Relaxed structures: F-43m SiC(110) on C2/c Nb2O5(100)

6 cells of SiC(110) on 3 of Nb2O5(100), with [1-1-2] along [001]; the film is strained by +4.1% and −3.1% in the plane and −0.2% along its normal. The learned potential PET-MAD placed the film on the substrate, for up to three pairs of terminations. DFT then relaxed up to 6 Å on each side of the interface, with the rest of the substrate held and the rest of the film rigid, and the same atoms of each slab alone.

The interface (72 C, 36 Nb, 90 O and 72 Si atoms), relaxed in r2SCAN+rVV10:
270
Lattice="0 5.5447 0 -14.6041 0 0 0 0 50.4" pbc="T T F"
O -9.876 2.349 7.426
O -5.008 2.349 7.426
O -0.14 2.349 7.426
O -14.463 5.122 7.429
O -9.595 5.122 7.429
O -4.726 5.122 7.429
Nb -10.822 0.767 8.227
Nb -5.954 0.767 8.227
Nb -1.086 0.767 8.227
O -12.273 2.125 8.211
O -7.405 2.125 8.211
O -2.537 2.125 8.211
Nb -13.527 3.539 8.226
Nb -8.659 3.539 8.226
Nb -3.791 3.539 8.226
O -12.067 4.896 8.208
O -7.199 4.896 8.208
O -2.331 4.896 8.208
O -10.251 0.87 10.018
O -5.383 0.87 10.018
O -0.515 0.87 10.018
O -14.091 3.641 10.018
O -9.223 3.641 10.018
O -4.355 3.641 10.018
O -12.452 0.005 11.354
O -7.584 0.005 11.354
O -2.716 0.005 11.354
O -11.89 2.777 11.354
O -7.022 2.777 11.354
O -2.154 2.777 11.354
Nb -10.919 1.32 11.755
Nb -6.051 1.32 11.755
Nb -1.183 1.32 11.755
Nb -13.42 4.093 11.755
Nb -8.552 4.093 11.755
Nb -3.684 4.093 11.755
O -14.252 2.2 12.561
O -9.384 2.2 12.561
O -4.516 2.2 12.561
O -10.088 4.972 12.561
O -5.22 4.972 12.561
O -0.352 4.972 12.561
O -11.818 1.142 13.653
O -6.95 1.142 13.653
O -2.082 1.142 13.653
O -12.522 3.915 13.653
O -7.654 3.915 13.653
O -2.786 3.915 13.653
Nb -13.345 2.033 14.468
Nb -8.477 2.033 14.468
Nb -3.609 2.033 14.468
Nb -10.995 4.805 14.468
Nb -6.127 4.805 14.468
Nb -1.259 4.805 14.468
O -14.328 0.571 14.85
O -9.46 0.571 14.85
O -4.592 0.571 14.85
O -10.012 3.344 14.85
O -5.144 3.344 14.85
O -0.276 3.344 14.85
O -12.656 2.5 16.19
O -7.788 2.5 16.19
O -2.92 2.5 16.19
O -11.684 5.272 16.19
O -6.816 5.272 16.19
O -1.948 5.272 16.19
O -10.012 1.657 17.529
O -5.144 1.657 17.529
O -0.276 1.657 17.529
O -14.328 4.429 17.529
O -9.46 4.429 17.529
O -4.592 4.429 17.529
Nb -10.995 0.195 17.912
Nb -6.127 0.195 17.912
Nb -1.259 0.195 17.912
Nb -13.345 2.967 17.912
Nb -8.477 2.967 17.912
Nb -3.609 2.967 17.912
O -12.522 1.086 18.727
O -7.654 1.086 18.727
O -2.786 1.086 18.727
O -11.818 3.858 18.727
O -6.95 3.858 18.727
O -2.082 3.858 18.727
O -4.508 2.804 19.761
O -5.235 5.535 19.781
O -0.396 0.044 19.858
O -14.244 2.837 19.883
O -9.412 2.775 19.859
O -10.021 5.533 19.878
Nb -3.649 0.926 20.52
Nb -6.01 3.698 20.549
Nb -13.44 0.968 20.64
Nb -8.556 0.964 20.725
Nb -10.933 3.708 20.661
Nb -1.192 3.741 20.734
O -7.111 2.304 20.907
O -11.911 2.23 21.026
O -2.111 2.201 21.025
O -12.462 5.027 21.031
O -2.89 4.945 21.171
O -7.285 5.163 21.454
O -4.44 1.506 22.047
O -14.074 1.421 22.431
O -5.415 3.688 22.357
O -9.174 1.239 22.456
O -10.381 3.949 22.527
O -0.963 4.359 22.487
Nb -6.444 4.925 23.445
O -6.535 1.363 23.456
O -3.161 3.277 23.538
O -7.915 3.577 23.472
O -4.454 5.465 23.741
Nb -2.534 4.906 23.802
O -12.16 0.038 23.878
Nb -4.619 1.973 23.885
Nb -8.345 1.954 24.142
Nb -11.134 4.098 24.237
Nb -13.849 1.047 24.266
O -2.848 1.329 24.753
O -12.717 3.182 24.773
O -5.548 3.531 24.827
O -0.518 5.196 24.797
O -7.788 0.028 24.933
O -10.251 2.029 24.888
O -0.46 2.266 25.087
C -10.231 4.848 26.092
Si -10.831 1.114 26.198
C -5.22 1.213 26.18
C -7.815 2.916 26.201
Si -8.374 4.708 26.227
C -2.811 4.724 26.168
Si -3.419 0.927 26.283
C -12.666 1.126 26.278
Si -5.986 2.88 26.301
C -0.355 2.942 26.342
Si -1.019 4.694 26.332
Si -13.14 2.874 26.403
Si -5.885 0.181 27.63
Si -3.46 3.787 27.649
C -7.751 0.159 27.704
C -10.199 2.029 27.72
Si -8.349 1.989 27.712
C -2.84 1.97 27.723
Si -10.737 3.877 27.704
C -5.313 3.892 27.707
C -0.415 0.143 27.768
Si -13.181 0.166 27.762
Si -1.013 1.952 27.802
C -12.566 3.914 27.782
C -5.314 1.091 29.227
C -2.88 4.75 29.231
C -10.153 4.801 29.245
Si -3.465 1.049 29.255
C -12.602 1.095 29.295
Si -10.753 1.092 29.267
Si -13.174 2.927 29.302
C -7.743 2.931 29.258
Si -5.89 2.936 29.254
C -0.42 2.931 29.292
Si -8.301 4.777 29.258
Si -1.033 4.752 29.288
Si -13.188 0.154 30.813
C -7.734 0.164 30.797
Si -5.884 0.16 30.782
C -0.436 0.156 30.803
C -10.164 2.017 30.798
Si -8.311 2.004 30.797
C -2.872 1.997 30.789
Si -1.022 1.991 30.815
Si -3.458 3.84 30.788
C -12.594 3.869 30.809
Si -10.742 3.856 30.792
C -5.306 3.861 30.793
C -12.602 1.087 32.334
Si -10.751 1.076 32.334
C -5.301 1.087 32.334
Si -3.449 1.076 32.334
Si -13.185 2.924 32.334
C -7.735 2.935 32.334
Si -5.883 2.924 32.334
C -0.433 2.935 32.334
C -10.168 4.784 32.334
Si -8.317 4.772 32.334
C -2.866 4.784 32.334
Si -1.015 4.772 32.334
Si -13.185 0.152 33.869
C -7.735 0.163 33.869
Si -5.883 0.152 33.869
C -0.433 0.163 33.869
C -10.168 2.011 33.869
Si -8.317 2 33.869
C -2.866 2.011 33.869
Si -1.015 2 33.869
Si -10.751 3.848 33.869
Si -3.449 3.848 33.869
C -12.602 3.86 33.869
C -5.301 3.86 33.869
C -12.602 1.087 35.404
Si -10.751 1.076 35.404
C -5.301 1.087 35.404
Si -3.449 1.076 35.404
Si -13.185 2.924 35.404
C -7.735 2.935 35.404
Si -5.883 2.924 35.404
C -0.433 2.935 35.404
C -10.168 4.784 35.404
Si -8.317 4.772 35.404
C -2.866 4.784 35.404
Si -1.015 4.772 35.404
Si -13.185 0.152 36.94
C -7.735 0.163 36.939
Si -5.883 0.152 36.94
C -0.433 0.163 36.939
C -10.168 2.011 36.939
Si -8.317 2 36.94
C -2.866 2.011 36.939
Si -1.015 2 36.94
Si -10.751 3.848 36.94
Si -3.449 3.848 36.94
C -12.602 3.86 36.939
C -5.301 3.86 36.939
C -12.6 1.091 38.47
Si -10.749 1.078 38.473
C -5.298 1.091 38.47
Si -3.447 1.078 38.473
Si -13.183 2.926 38.473
C -7.732 2.939 38.47
Si -5.881 2.926 38.473
C -0.43 2.939 38.47
C -10.166 4.787 38.47
Si -8.315 4.774 38.473
C -2.864 4.787 38.47
Si -1.013 4.774 38.473
Si -13.185 0.148 39.983
Si -5.883 0.148 39.983
C -7.735 0.16 40.008
C -0.433 0.16 40.008
C -10.169 2.009 40.008
Si -8.316 1.996 39.983
C -2.867 2.009 40.008
Si -1.014 1.996 39.983
Si -10.751 3.844 39.983
Si -3.449 3.844 39.983
C -12.603 3.857 40.008
C -5.301 3.857 40.008
C -12.588 1.11 41.552
Si -10.751 1.077 41.589
C -5.286 1.11 41.552
Si -3.449 1.077 41.589
Si -13.185 2.925 41.589
Si -5.883 2.925 41.589
C -7.72 2.958 41.552
C -0.418 2.958 41.552
C -10.154 4.806 41.552
Si -8.317 4.774 41.589
C -2.852 4.806 41.552
Si -1.015 4.774 41.589
Si -8.434 1.807 42.81
Si -1.132 1.807 42.81
Si -10.868 3.655 42.81
Si -3.566 3.655 42.81
Si -13.302 5.503 42.81
Si -6 5.503 42.81
C -7.716 0.207 43.046
C -0.414 0.207 43.046
C -10.15 2.055 43.046
C -2.848 2.055 43.046
C -12.584 3.904 43.046
C -5.282 3.904 43.046

The strained slab of F-43m SiC(110) alone (72 C and 72 Si atoms), relaxed in r2SCAN+rVV10:
144
Lattice="0 5.5447 0 -14.6041 0 0 0 0 30.24" pbc="T T F"
C -12.588 1.179 6.699
C -5.286 1.179 6.699
C -7.72 3.028 6.699
C -0.418 3.028 6.699
C -10.154 4.876 6.699
C -2.852 4.876 6.699
Si -10.858 0.95 6.924
Si -3.556 0.95 6.924
Si -13.292 2.798 6.924
Si -5.99 2.798 6.924
Si -8.424 4.646 6.924
Si -1.122 4.646 6.924
Si -13.179 0.202 8.157
C -7.713 0.235 8.197
Si -5.876 0.202 8.158
C -0.412 0.235 8.197
C -10.148 2.083 8.196
Si -8.31 2.051 8.157
C -2.846 2.083 8.197
Si -1.008 2.051 8.157
C -12.582 3.932 8.196
Si -10.744 3.899 8.157
C -5.28 3.932 8.197
Si -3.442 3.899 8.157
C -12.595 1.121 9.745
C -5.293 1.121 9.746
C -7.727 2.969 9.745
C -0.425 2.969 9.745
C -10.162 4.817 9.745
C -2.86 4.817 9.745
Si -10.745 1.111 9.76
Si -3.443 1.111 9.761
Si -13.179 2.96 9.76
Si -5.877 2.96 9.76
Si -8.311 4.808 9.76
Si -1.009 4.808 9.761
Si -13.172 0.197 11.278
C -7.721 0.207 11.282
Si -5.871 0.197 11.279
C -0.419 0.207 11.282
Si -8.304 2.045 11.279
Si -1.002 2.045 11.279
C -10.155 2.055 11.282
C -2.853 2.056 11.283
C -12.589 3.904 11.282
Si -10.739 3.893 11.279
C -5.287 3.904 11.282
Si -3.436 3.893 11.279
C -12.593 1.129 12.817
Si -10.742 1.118 12.818
C -5.291 1.129 12.817
Si -3.439 1.118 12.818
Si -13.175 2.966 12.818
C -7.725 2.978 12.817
Si -5.873 2.966 12.818
C -0.423 2.978 12.817
C -10.159 4.826 12.817
Si -8.308 4.814 12.818
C -2.857 4.826 12.817
Si -1.005 4.814 12.818
Si -13.175 0.194 14.353
C -7.725 0.205 14.353
Si -5.873 0.194 14.353
C -0.423 0.205 14.353
Si -8.308 2.042 14.353
Si -1.005 2.042 14.353
C -10.159 2.054 14.353
C -2.857 2.054 14.353
C -12.593 3.902 14.353
Si -10.742 3.89 14.353
C -5.291 3.902 14.353
Si -3.439 3.89 14.353
C -12.593 1.129 15.888
Si -10.742 1.118 15.888
C -5.291 1.129 15.888
Si -3.439 1.118 15.888
Si -13.175 2.966 15.888
C -7.725 2.978 15.888
Si -5.873 2.966 15.888
C -0.423 2.978 15.888
C -10.159 4.826 15.888
Si -8.308 4.814 15.888
C -2.857 4.826 15.888
Si -1.005 4.814 15.888
Si -13.175 0.194 17.423
C -7.725 0.205 17.423
Si -5.873 0.194 17.423
C -0.423 0.205 17.423
Si -8.308 2.042 17.423
Si -1.005 2.042 17.423
C -10.159 2.054 17.423
C -2.857 2.054 17.423
C -12.593 3.902 17.423
Si -10.742 3.89 17.423
C -5.291 3.902 17.423
Si -3.439 3.89 17.423
C -12.59 1.133 18.954
Si -10.739 1.12 18.957
C -5.288 1.133 18.954
Si -3.437 1.12 18.957
Si -13.173 2.968 18.957
C -7.722 2.981 18.954
Si -5.871 2.968 18.957
C -0.42 2.981 18.954
C -10.156 4.829 18.954
Si -8.305 4.816 18.957
C -2.854 4.829 18.954
Si -1.003 4.816 18.957
Si -13.175 0.19 20.467
C -7.725 0.202 20.492
Si -5.873 0.19 20.467
C -0.423 0.202 20.492
Si -8.307 2.038 20.467
Si -1.005 2.038 20.467
C -10.159 2.051 20.492
C -2.857 2.051 20.492
C -12.593 3.899 20.492
Si -10.741 3.886 20.467
C -5.291 3.899 20.492
Si -3.439 3.886 20.467
C -12.578 1.152 22.035
C -5.276 1.152 22.035
C -7.71 3 22.035
C -0.408 3 22.035
C -10.144 4.849 22.035
C -2.842 4.849 22.035
Si -10.741 1.119 22.073
Si -3.439 1.119 22.073
Si -13.175 2.967 22.073
Si -5.873 2.967 22.073
Si -8.307 4.816 22.073
Si -1.005 4.816 22.073
Si -13.293 0.001 23.294
Si -5.991 0.001 23.294
Si -8.425 1.849 23.294
Si -1.123 1.849 23.294
Si -10.859 3.697 23.294
Si -3.557 3.697 23.294
C -7.706 0.249 23.529
C -0.404 0.249 23.529
C -10.14 2.098 23.529
C -2.838 2.098 23.529
C -12.574 3.946 23.529
C -5.272 3.946 23.529
